Relaxed point defects in HfZr3Al2Fe6 (P3m1)

Each is one defect in a periodic cell, named by the atoms that it adds and removes. Nearby atoms may have rearranged, and its site needn't be the most stable one. Unless it was free, the lattice is the bulk crystal's, which may come from another functional.

One Hf vacancy (Al16Fe48Hf7Zr24, net moment 0.2 μB), relaxed in r2SCAN:
95
Lattice="5.0445 -8.7374 0 -10.089 0 0 0 0 -16.5198" pbc="T T T"
Al -2.504 -4.358 -16.517
Al 2.502 -4.358 -16.517
Al -0.001 -0.023 -16.517
Hf -0.001 -5.851 -16.018
Hf -7.545 -1.444 -16.018
Hf -2.545 -1.444 -16.018
Fe -3.718 -8.043 -14.483
Fe -1.292 -7.993 -14.48
Fe 1.29 -7.993 -14.48
Fe 3.717 -8.043 -14.483
Fe -2.461 -5.866 -14.483
Fe 2.46 -5.866 -14.483
Fe -6.302 -3.567 -14.483
Fe -3.789 -3.567 -14.483
Fe -1.215 -3.614 -14.485
Fe 1.214 -3.614 -14.485
Fe -5.045 -1.491 -14.48
Fe -0.001 -1.511 -14.485
Zr -5.045 -5.826 -13.259
Zr -0.001 -5.83 -12.923
Zr -7.563 -1.454 -12.923
Zr -2.527 -1.454 -12.923
Al -5.045 -8.727 -12.41
Al -7.558 -4.375 -12.41
Al -2.533 -4.375 -12.41
Al -5.045 -0.001 -12.39
Zr -2.549 -7.267 -11.885
Zr 2.548 -7.267 -11.885
Zr -5.045 -2.943 -11.885
Zr -0.001 -2.913 -11.893
Fe -5.045 -7.235 -10.335
Fe -0.001 -7.239 -10.312
Fe -6.266 -5.121 -10.335
Fe -3.824 -5.121 -10.335
Fe -1.226 -5.12 -10.32
Fe 1.225 -5.12 -10.32
Fe -7.565 -2.871 -10.32
Fe -2.525 -2.871 -10.32
Fe -6.343 -0.75 -10.312
Fe -3.747 -0.75 -10.312
Fe -8.791 -0.748 -10.32
Fe -1.299 -0.748 -10.32
Zr -2.523 -7.282 -8.807
Zr 2.521 -7.282 -8.807
Zr -5.045 -2.913 -8.807
Zr -0.001 -2.913 -8.816
Al 5.044 -8.735 -8.28
Al -2.526 -4.371 -8.28
Al 2.524 -4.371 -8.28
Al -5.045 -0.001 -8.267
Hf -5.045 -5.826 -7.757
Hf -0.001 -5.824 -7.737
Hf -7.569 -1.458 -7.737
Hf -2.522 -1.458 -7.737
Fe -3.747 -7.99 -6.239
Fe -1.295 -7.991 -6.225
Fe 1.294 -7.991 -6.225
Fe 3.745 -7.99 -6.239
Fe -2.522 -5.868 -6.239
Fe 2.52 -5.868 -6.239
Fe -6.27 -3.619 -6.239
Fe -3.82 -3.619 -6.239
Fe -1.224 -3.62 -6.236
Fe 1.223 -3.62 -6.236
Fe -5.045 -1.496 -6.225
Fe -0.001 -1.5 -6.236
Zr -5.045 -5.826 -4.706
Zr -0.001 -5.835 -4.667
Zr -7.559 -1.452 -4.667
Zr -2.531 -1.452 -4.667
Al -2.519 -4.367 -4.155
Al 2.517 -4.367 -4.155
Al -0.001 -0.006 -4.155
Al -5.045 -0.001 -4.124
Zr -2.532 -7.277 -3.58
Zr 2.531 -7.277 -3.58
Zr -5.045 -2.923 -3.58
Zr -0.001 -2.913 -3.618
Fe -5.045 -7.254 -2.094
Fe -6.282 -5.111 -2.094
Fe -3.808 -5.111 -2.094
Fe -0.001 -7.231 -2.037
Fe -1.229 -5.117 -2.049
Fe 1.228 -5.117 -2.049
Fe -7.567 -2.875 -2.049
Fe -2.523 -2.875 -2.049
Fe -6.35 -0.754 -2.037
Fe -3.741 -0.754 -2.037
Fe -8.795 -0.747 -2.049
Fe -1.295 -0.747 -2.049
Zr -2.694 -7.183 -0.457
Zr 2.693 -7.183 -0.457
Zr -5.045 -3.11 -0.457
Zr -0.001 -2.913 -0.532
Al -5.045 -0.001 -0.013

One Zr vacancy (Al16Fe48Hf8Zr23, net moment 1.8 μB), relaxed in r2SCAN:
95
Lattice="5.0445 -8.7374 0 -10.089 0 0 0 0 -16.5198" pbc="T T T"
Al 2.522 -4.369 -16.496
Hf -2.522 -1.456 -15.982
Hf -5.037 -5.829 -15.95
Hf -0.007 -5.829 -15.95
Hf -7.567 -1.448 -15.95
Fe -3.756 -7.994 -14.508
Fe -1.288 -7.994 -14.508
Fe 1.293 -7.991 -14.47
Fe 3.752 -7.991 -14.47
Fe -2.522 -5.856 -14.508
Fe 2.522 -5.875 -14.456
Fe -6.262 -3.615 -14.456
Fe -3.815 -3.622 -14.47
Fe -1.23 -3.622 -14.47
Fe 1.218 -3.615 -14.456
Fe -5.044 -1.493 -14.47
Fe 0 -1.493 -14.47
Zr -2.522 -1.456 -12.919
Zr -4.864 -5.929 -12.837
Zr -0.18 -5.929 -12.837
Zr -7.567 -1.248 -12.837
Al 2.522 -4.369 -12.395
Al -2.522 -4.343 -12.373
Al -5.023 -0.013 -12.373
Al -0.022 -0.013 -12.373
Zr 2.522 -7.257 -11.888
Zr -5.065 -2.924 -11.888
Zr 0.021 -2.924 -11.888
Fe -5.086 -7.244 -10.291
Fe 0.042 -7.244 -10.291
Fe -6.271 -5.117 -10.293
Fe -3.836 -5.079 -10.291
Fe -1.209 -5.079 -10.291
Fe 1.226 -5.117 -10.293
Fe -7.567 -2.872 -10.293
Fe -2.522 -2.861 -10.292
Fe -8.817 -0.783 -10.291
Fe -6.317 -0.783 -10.291
Fe -3.739 -0.754 -10.292
Fe -1.306 -0.754 -10.292
Zr -2.522 -7.281 -9.03
Zr 2.522 -7.276 -8.779
Zr -5.049 -2.915 -8.779
Zr 0.005 -2.915 -8.779
Al -5.038 -8.734 -8.256
Al -0.007 -8.734 -8.256
Al -2.522 -4.376 -8.256
Al 2.522 -4.369 -8.25
Hf -5.019 -5.84 -7.734
Hf -0.026 -5.84 -7.734
Hf -2.522 -1.456 -7.72
Hf -7.567 -1.426 -7.734
Fe -3.742 -7.986 -6.235
Fe -1.302 -7.986 -6.235
Fe 1.295 -7.989 -6.221
Fe 3.749 -7.989 -6.221
Fe -2.522 -5.872 -6.235
Fe 2.522 -5.866 -6.217
Fe -6.27 -3.62 -6.217
Fe -3.818 -3.621 -6.221
Fe -1.227 -3.621 -6.221
Fe 1.226 -3.62 -6.217
Fe -5.044 -1.496 -6.221
Fe 0 -1.496 -6.221
Zr -5.046 -5.824 -4.664
Zr 0.002 -5.824 -4.664
Zr -7.567 -1.458 -4.664
Zr -2.522 -1.456 -4.658
Al -5.04 -8.734 -4.133
Al -0.005 -8.734 -4.133
Al -2.522 -4.374 -4.133
Al 2.522 -4.369 -4.122
Zr -2.522 -7.281 -3.61
Zr 2.522 -7.281 -3.603
Zr -5.045 -2.913 -3.603
Zr 0 -2.913 -3.603
Fe -5.046 -7.237 -2.038
Fe 0.001 -7.237 -2.038
Fe -6.27 -5.117 -2.028
Fe -3.822 -5.118 -2.038
Fe -1.223 -5.118 -2.038
Fe 1.226 -5.117 -2.028
Fe -7.567 -2.872 -2.028
Fe -2.522 -2.869 -2.042
Fe -8.791 -0.751 -2.038
Fe -6.343 -0.751 -2.038
Fe -3.746 -0.75 -2.042
Fe -1.298 -0.75 -2.042
Zr -2.522 -7.281 -0.54
Zr 2.522 -7.276 -0.521
Zr -5.049 -2.915 -0.521
Zr 0.004 -2.915 -0.521
Al -2.522 -4.361 -0.003
Al -5.038 -0.004 -0.003
Al -0.007 -0.004 -0.003

One Fe vacancy (Al16Fe47Hf8Zr24, net moment 1.2 μB), relaxed in r2SCAN:
95
Lattice="5.0445 -8.7374 0 -10.089 0 0 0 0 -16.5198" pbc="T T T"
Al -5.042 -0.001 -16.515
Hf -5.044 -5.825 -16.011
Hf 0.001 -5.825 -15.987
Hf -7.567 -1.457 -15.987
Hf -2.519 -1.458 -15.989
Fe -3.752 -7.986 -14.48
Fe -1.299 -7.987 -14.478
Fe 1.299 -7.986 -14.474
Fe 3.748 -7.991 -14.491
Fe -2.527 -5.863 -14.48
Fe 2.521 -5.861 -14.478
Fe -6.275 -3.622 -14.478
Fe -3.817 -3.619 -14.491
Fe -1.227 -3.62 -14.483
Fe 1.217 -3.615 -14.493
Fe -5.045 -1.501 -14.474
Fe -0.001 -1.496 -14.483
Zr -5.037 -5.829 -12.975
Zr -0.002 -5.825 -12.918
Zr -7.567 -1.454 -12.918
Zr -2.517 -1.459 -12.92
Al -0.005 -8.734 -12.392
Al 5.039 -8.736 -12.395
Al -2.526 -4.364 -12.395
Al 2.511 -4.362 -12.395
Zr -2.542 -7.27 -11.876
Zr 2.508 -7.31 -11.892
Zr -5.027 -2.885 -11.892
Zr 0.003 -2.914 -11.876
Fe -5.064 -7.227 -10.29
Fe -0.002 -7.237 -10.304
Fe -3.84 -5.107 -10.29
Fe -1.224 -5.11 -10.303
Fe 1.221 -5.139 -10.296
Fe -7.551 -2.857 -10.296
Fe -2.526 -2.874 -10.302
Fe -8.797 -0.754 -10.303
Fe -6.345 -0.749 -10.304
Fe -3.748 -0.749 -10.3
Fe -1.297 -0.744 -10.302
Zr -2.539 -7.272 -8.789
Zr 2.517 -7.303 -8.782
Zr -5.028 -2.897 -8.782
Zr 0.003 -2.914 -8.778
Al -0.003 -8.736 -8.261
Al -2.522 -4.365 -8.251
Al 2.516 -4.365 -8.251
Al -0.002 -0.002 -8.251
Hf -5.022 -5.838 -7.651
Hf 0.007 -5.826 -7.732
Hf -7.562 -1.462 -7.732
Hf -2.518 -1.459 -7.73
Fe -3.746 -7.992 -6.216
Fe -1.296 -7.989 -6.225
Fe 1.3 -7.99 -6.226
Fe 3.75 -7.994 -6.209
Fe -2.519 -5.866 -6.216
Fe 2.53 -5.868 -6.23
Fe -6.265 -3.626 -6.23
Fe -3.813 -3.619 -6.209
Fe -1.223 -3.621 -6.216
Fe 1.223 -3.619 -6.208
Fe -5.042 -1.5 -6.226
Fe 0.002 -1.499 -6.216
Zr 0.007 -5.827 -4.661
Zr -7.562 -1.461 -4.661
Zr -2.519 -1.458 -4.66
Zr -5.038 -5.829 -4.63
Al -7.561 -4.372 -4.135
Al -2.516 -4.371 -4.127
Al -10.084 -0.005 -4.127
Al -5.04 -0.002 -4.136
Zr -2.515 -7.285 -3.611
Zr 2.524 -7.286 -3.608
Zr -5.04 -2.912 -3.608
Zr 0.005 -2.915 -3.605
Fe -5.042 -7.242 -2.042
Fe 0.004 -7.243 -2.043
Fe -6.269 -5.118 -2.042
Fe -3.816 -5.119 -2.042
Fe -1.22 -5.122 -2.042
Fe 1.229 -5.121 -2.044
Fe -7.562 -2.872 -2.044
Fe -2.52 -2.871 -2.041
Fe -8.786 -0.751 -2.042
Fe -6.337 -0.75 -2.043
Fe -3.745 -0.75 -2.043
Fe -1.296 -0.751 -2.041
Zr -2.517 -7.284 -0.529
Zr 2.521 -7.284 -0.527
Zr -5.043 -2.91 -0.527
Zr 0.001 -2.913 -0.529
Al -2.519 -4.371 -0.003
Al 2.522 -4.369 -0.001
Al -10.086 -0.001 -0.003

One Al vacancy (Al15Fe48Hf8Zr24, net moment 0.1 μB), relaxed in r2SCAN:
95
Lattice="5.0445 -8.7374 0 -10.089 0 0 0 0 -16.5198" pbc="T T T"
Al -2.523 -4.368 -16.514
Al 2.523 -4.368 -16.514
Al -5.045 -0.001 -16.514
Al 0 0 -16.497
Hf -5.045 -5.824 -15.971
Hf 0 -5.825 -15.978
Hf -7.566 -1.457 -15.971
Hf -2.523 -1.457 -15.971
Fe -1.298 -7.991 -14.475
Fe 1.298 -7.991 -14.475
Fe -2.525 -5.866 -14.475
Fe 2.525 -5.866 -14.475
Fe -6.273 -3.622 -14.473
Fe -3.816 -3.622 -14.473
Fe -1.227 -3.618 -14.475
Fe 1.227 -3.618 -14.475
Fe -5.045 -1.494 -14.473
Fe -3.759 -7.995 -14.434
Fe 3.759 -7.995 -14.434
Fe 0 -1.485 -14.434
Zr -5.045 -5.824 -12.908
Zr 0 -5.825 -12.909
Zr -7.566 -1.457 -12.908
Zr -2.523 -1.457 -12.908
Al -2.522 -4.369 -12.389
Al 2.522 -4.369 -12.389
Al -5.045 0 -12.389
Zr -2.523 -7.282 -11.878
Zr 2.523 -7.282 -11.878
Zr -5.045 -2.912 -11.876
Zr 0 -2.911 -11.878
Fe -5.045 -7.253 -10.347
Fe 0 -7.241 -10.306
Fe -6.27 -5.121 -10.305
Fe -3.819 -5.121 -10.305
Fe -1.227 -5.117 -10.306
Fe 1.227 -5.117 -10.306
Fe -7.57 -2.869 -10.305
Fe -2.519 -2.869 -10.305
Fe -8.804 -0.742 -10.347
Fe -6.345 -0.747 -10.305
Fe -3.744 -0.747 -10.305
Fe -1.285 -0.742 -10.347
Zr -2.523 -7.281 -8.802
Zr 2.523 -7.281 -8.802
Zr -5.045 -2.912 -8.796
Zr 0 -2.912 -8.802
Al -2.522 -4.369 -8.261
Al 2.522 -4.369 -8.261
Al -5.045 0 -8.261
Al 0 0 -8.28
Hf -5.045 -5.821 -7.733
Hf 0 -5.825 -7.735
Hf -7.563 -1.458 -7.733
Hf -2.526 -1.458 -7.733
Fe -3.748 -7.989 -6.235
Fe -1.296 -7.989 -6.222
Fe 1.296 -7.989 -6.222
Fe 3.748 -7.989 -6.235
Fe -2.522 -5.865 -6.222
Fe 2.522 -5.865 -6.222
Fe -6.268 -3.619 -6.222
Fe -3.821 -3.619 -6.222
Fe -1.226 -3.621 -6.222
Fe 1.226 -3.621 -6.222
Fe -5.045 -1.499 -6.222
Fe 0 -1.497 -6.235
Zr -5.045 -5.825 -4.661
Zr 0 -5.825 -4.659
Zr -7.567 -1.456 -4.661
Zr -2.522 -1.456 -4.661
Al -2.522 -4.369 -4.13
Al 2.522 -4.369 -4.13
Al -5.045 0 -4.13
Al 0 0 -4.131
Zr -2.523 -7.281 -3.606
Zr 2.523 -7.281 -3.606
Zr -5.045 -2.912 -3.608
Zr 0 -2.912 -3.606
Fe -5.045 -7.24 -2.026
Fe 0 -7.237 -2.038
Fe -6.27 -5.117 -2.038
Fe -3.82 -5.117 -2.038
Fe -1.223 -5.119 -2.038
Fe 1.223 -5.119 -2.038
Fe -7.567 -2.871 -2.038
Fe -2.523 -2.871 -2.038
Fe -8.792 -0.749 -2.026
Fe -6.342 -0.749 -2.038
Fe -3.748 -0.749 -2.038
Fe -1.297 -0.749 -2.026
Zr -2.519 -7.279 -0.52
Zr 2.519 -7.279 -0.52
Zr -5.045 -2.912 -0.521
Zr 0 -2.916 -0.52
